Relaxed surfaces of CoMn5Al2Ta4 (P-4m2)

Miller indices refer to the conventional cell with roughly a = 4.2 Å, c = 9.0 Å. A slab's termination, or an adsorbate's site, needn't be the most stable one. Unless it was free, the lattice is the bulk crystal's, which may come from another functional.

A (100) slab (6 Al, 3 Co, 15 Mn and 12 Ta atoms, net moment 20.4 μB), relaxed in r2SCAN with the first 12 atoms held:
36
Lattice="4.2803 0 0 0 8.9508 0 0 0 25.6008" pbc="T T F"
Mn 2.14 0 11.73
Ta 0 1.514 11.73
Mn 2.14 2.943 11.73
Ta 0 4.54 11.73
Mn 2.14 6.008 11.73
Al 0 7.429 11.73
Co 0 0 13.87
Al 2.14 1.522 13.87
Mn 0 2.986 13.87
Ta 2.14 4.411 13.87
Mn 0 5.965 13.87
Ta 2.14 7.437 13.87
Mn 2.14 0.036 7.242
Ta 0 4.556 7.395
Mn 2.14 6.03 7.446
Ta 0 1.519 7.541
Mn 2.14 2.991 7.462
Al 0 7.513 7.528
Mn 0 2.99 9.547
Co 0 0.043 9.633
Al 2.14 1.502 9.598
Ta 2.14 4.437 9.613
Mn 0 5.953 9.551
Ta 2.14 7.508 9.583
Ta 0 1.482 15.948
Ta 0 4.53 15.987
Al 0 7.439 15.952
Mn 2.14 2.99 16.058
Mn 2.14 5.993 16.08
Mn 2.14 8.903 16.071
Co 0 0.015 17.905
Al 2.14 1.46 18.192
Mn 0 2.93 18.187
Ta 2.14 4.463 18.227
Mn 0 5.988 18.155
Ta 2.14 7.562 18.151

A (001) slab (4 Al, 2 Co, 10 Mn and 8 Ta atoms, net moment 8.2 μB), relaxed in r2SCAN with the first 12 atoms held:
24
Lattice="4.2803 0 0 0 4.2803 0 0 0 31.288" pbc="T T F"
Ta 0 2.14 11.861
Ta 2.14 0 11.99
Mn 0 0 13.415
Mn 2.14 2.14 13.458
Al 2.14 0 14.879
Ta 0 2.14 14.887
Co 0 0 16.401
Mn 2.14 2.14 16.401
Ta 2.14 0 17.914
Al 0 2.14 17.923
Mn 2.14 2.14 19.344
Mn 0 0 19.387
Mn 2.14 2.14 7.163
Co 0 0 7.595
Ta 2.14 0 8.941
Al 0 2.14 8.944
Mn 0 0 10.441
Mn 2.14 2.14 10.432
Ta 0 2.14 20.799
Ta 2.14 0 20.907
Mn 0 0 22.415
Mn 2.14 2.14 22.409
Al 2.14 0 23.802
Ta 0 2.14 23.764

A (113) slab (10 Al, 5 Co, 25 Mn and 20 Ta atoms, net moment 22.8 μB), relaxed in r2SCAN:
60
Lattice="6.0533 0 0 3.0266 12.7499 0 0 0 23.4913" pbc="T T F"
Mn 6.03 12.583 7.326
Ta 1.512 2.078 7.427
Mn 6.041 4.233 7.401
Mn 6.064 8.383 7.382
Mn 3.064 12.637 7.385
Ta 4.523 2.109 7.506
Mn 2.995 4.187 7.579
Al 1.557 6.312 7.593
Ta 4.474 10.402 7.576
Al 7.608 10.431 7.557
Ta 4.44 6.315 7.684
Co 3.017 8.37 7.719
Mn 3.044 2.019 9.53
Mn 6.058 2.055 9.535
Mn 3.043 10.504 9.627
Mn 6.037 10.502 9.598
Ta 7.577 12.597 9.566
Ta 4.549 12.686 9.639
Al 4.544 4.141 9.671
Ta 1.537 4.178 9.681
Mn 3.065 6.25 9.666
Co 6.028 6.262 9.675
Al 4.542 8.381 9.701
Ta 7.566 8.353 9.683
Al 1.535 1.976 11.7
Ta 4.531 1.992 11.721
Co 3.031 4.128 11.746
Mn 6.097 4.128 11.746
Ta 4.54 10.466 11.709
Mn 3.029 12.635 11.694
Mn 6.059 12.646 11.699
Al 1.535 6.28 11.791
Ta 4.531 6.264 11.77
Mn 3.032 8.36 11.792
Mn 6.056 8.371 11.797
Ta 7.566 10.54 11.782
Mn 3.065 2.007 13.825
Co 6.028 1.994 13.816
Ta 1.537 4.078 13.811
Al 4.544 4.115 13.821
Al 7.569 12.626 13.79
Ta 4.54 12.654 13.809
Ta 7.575 8.32 13.852
Ta 4.551 8.41 13.925
Mn 3.011 10.504 13.893
Mn 6.069 10.502 13.864
Mn 3.044 6.238 13.962
Mn 6.058 6.202 13.956
Ta 4.44 1.941 15.808
Co 6.043 12.636 15.772
Al 1.557 1.945 15.898
Mn 2.995 4.07 15.912
Al 4.581 10.575 15.935
Ta 7.501 10.604 15.915
Ta 4.523 6.147 15.985
Mn 6.041 4.023 16.09
Ta 1.512 6.178 16.064
Mn 6.09 8.369 16.106
Mn 3.037 12.624 16.109
Mn 3.003 8.423 16.165

A (110) slab (8 Al, 4 Co, 20 Mn and 16 Ta atoms, net moment 11.3 μB), relaxed in r2SCAN with the first 24 atoms held:
48
Lattice="6.0533 0 0 0 8.9508 0 0 0 25.4932" pbc="T T F"
Mn 0 0 10.477
Co 3.027 0 10.477
Mn 0 2.943 10.477
Mn 3.027 2.986 10.477
Mn 0 6.008 10.477
Mn 3.027 5.965 10.477
Ta 1.513 1.514 11.99
Al 4.54 1.522 11.99
Ta 4.54 4.411 11.99
Ta 1.513 4.54 11.99
Al 1.513 7.429 11.99
Ta 4.54 7.437 11.99
Co 0 0 13.503
Mn 3.027 0 13.503
Mn 3.027 2.943 13.503
Mn 0 2.986 13.503
Mn 0 5.965 13.503
Mn 3.027 6.008 13.503
Al 1.513 1.522 15.017
Ta 4.54 1.514 15.017
Ta 1.513 4.411 15.017
Ta 4.54 4.54 15.017
Ta 1.513 7.437 15.017
Al 4.54 7.429 15.017
Mn 3.027 0 7.173
Mn 0.014 2.903 7.16
Mn 3.092 2.946 7.247
Mn 2.962 6.005 7.247
Mn 6.04 6.048 7.16
Co 0 0 7.615
Ta 4.526 1.446 8.973
Al 1.538 1.489 8.983
Ta 1.509 4.434 8.986
Ta 4.545 4.517 8.986
Ta 1.527 7.505 8.973
Al 4.515 7.461 8.983
Mn 0 0 16.539
Co 3.027 0 16.512
Mn 2.998 3.007 16.606
Mn 6.051 2.996 16.58
Mn 3.056 5.944 16.606
Mn 0.002 5.955 16.58
Ta 1.405 1.469 17.894
Ta 4.648 7.482 17.894
Al 4.499 1.416 17.98
Ta 4.527 4.249 17.993
Ta 1.526 4.702 17.993
Al 1.554 7.535 17.98

A (112) slab (10 Al, 5 Co, 25 Mn and 20 Ta atoms, net moment 26.7 μB), relaxed in r2SCAN with the first 24 atoms held:
60
Lattice="6.0533 0 0 0 10.8055 0 0 0 27.0071" pbc="T T F"
Al 1.513 7.827 11.229
Ta 4.54 7.82 11.224
Mn 0 5.719 11.63
Co 3.027 5.719 11.63
Al 1.513 3.61 12.031
Ta 4.54 3.617 12.036
Mn 0 1.55 12.464
Mn 3.027 1.585 12.488
Ta 1.513 10.22 12.847
Ta 4.54 10.327 12.92
Mn 0 8.157 13.279
Mn 3.027 8.193 13.303
Ta 1.513 6.125 13.731
Al 4.54 6.132 13.736
Co 0 4.023 14.137
Mn 3.027 4.023 14.137
Ta 1.513 1.922 14.543
Al 4.54 1.915 14.538
Mn 0 10.695 14.996
Mn 3.027 10.66 14.971
Ta 4.54 8.525 15.354
Ta 1.513 8.632 15.427
Mn 0 6.497 15.81
Mn 3.027 6.461 15.786
Mn 2.977 5.231 7.348
Mn 5.957 5.485 7.335
Ta 1.506 2.992 7.869
Ta 4.536 3.047 7.928
Mn 3.007 0.717 8.137
Mn 0.041 0.769 8.167
Al 4.591 9.428 8.742
Ta 1.433 9.382 8.757
Mn 3.044 7.428 9.025
Co 0.006 7.395 9.292
Al 4.516 5.341 9.621
Ta 1.505 5.372 9.603
Mn 3.026 3.235 9.896
Mn 6.044 3.277 9.921
Ta 4.546 1.111 10.338
Ta 1.515 1.21 10.401
Mn 0.018 9.893 10.78
Mn 3.02 9.878 10.758
Al 1.508 4.419 16.195
Ta 4.546 4.391 16.182
Co 2.99 2.33 16.63
Mn 0.057 2.336 16.687
Al 1.534 0.231 17.013
Ta 4.517 0.277 17.021
Mn 3.01 8.978 17.507
Mn 6.052 8.963 17.472
Ta 1.524 6.844 17.805
Ta 4.548 6.994 17.995
Mn 6.011 4.753 18.266
Mn 3.052 4.764 18.404
Al 4.541 2.627 18.734
Ta 1.43 2.652 18.701
Co 0.066 0.582 18.946
Mn 2.953 0.63 19.285
Ta 1.42 9.304 19.385
Al 4.574 9.441 19.492
